Relaxed crystal structures

Zr2Si3 (Pmmn), relaxed in r2SCAN:
{"group": "Pmmn", "origin": 2, "cell": {"a": 3.733, "b": 3.693, "c": 12.425}, "sites": [["Zr", "2a", 0.25, 0.25, 0.1721], ["Zr", "2b", 0.25, 0.75, 0.4146], ["Si", "2b", 0.25, 0.75, 0.0002], ["Si", "2a", 0.25, 0.25, 0.7622], ["Si", "2b", 0.25, 0.75, 0.638]]}

ZrSi2 (P42/nmc), relaxed in r2SCAN:
{"group": "P4_2/nmc", "origin": 1, "cell": {"a": 3.675, "c": 29.776}, "sites": [["Zr", "4d", 0, 0.5, 0.0719], ["Zr", "4c", 0, 0, 0.178], ["Si", "2a", 0, 0, 0], ["Si", "2b", 0, 0, 0.5], ["Si", "4d", 0, 0.5, 0.4007], ["Si", "4c", 0, 0, 0.3492], ["Si", "4d", 0, 0.5, 0.2501]]}

Zr4Si7 (P-4m2), relaxed in r2SCAN:
{"group": "P-4m2", "cell": {"a": 3.69, "c": 27.335}, "sites": [["Zr", "2g", 0, 0.5, 0.0783], ["Zr", "2e", 0, 0, 0.1931], ["Zr", "2f", 0.5, 0.5, 0.3498], ["Zr", "2g", 0, 0.5, 0.5387], ["Si", "1a", 0, 0, 0], ["Si", "1b", 0.5, 0.5, 0], ["Si", "2g", 0, 0.5, 0.8921], ["Si", "2f", 0.5, 0.5, 0.1641], ["Si", "2g", 0, 0.5, 0.2717], ["Si", "2g", 0, 0.5, 0.7282], ["Si", "2e", 0, 0, 0.3807], ["Si", "2g", 0, 0.5, 0.4369]]}

Zr2Si3 (I-4m2), relaxed in r2SCAN:
{"group": "I-4m2", "cell": {"a": 3.712, "c": 74.481}, "sites": [["Zr", "4f", 0, 0.5, 0.0287], ["Zr", "4e", 0, 0, 0.0705], ["Zr", "4e", 0, 0, 0.3721], ["Zr", "4f", 0, 0.5, 0.8314], ["Zr", "4f", 0, 0.5, 0.1967], ["Zr", "4e", 0, 0, 0.236], ["Si", "2a", 0, 0, 0], ["Si", "2b", 0, 0, 0.5], ["Si", "4f", 0, 0.5, 0.9607], ["Si", "4e", 0, 0, 0.44], ["Si", "4f", 0, 0.5, 0.0993], ["Si", "4f", 0, 0.5, 0.9007], ["Si", "4e", 0, 0, 0.1391], ["Si", "4f", 0, 0.5, 0.1596], ["Si", "4f", 0, 0.5, 0.7941], ["Si", "4e", 0, 0, 0.2732]]}
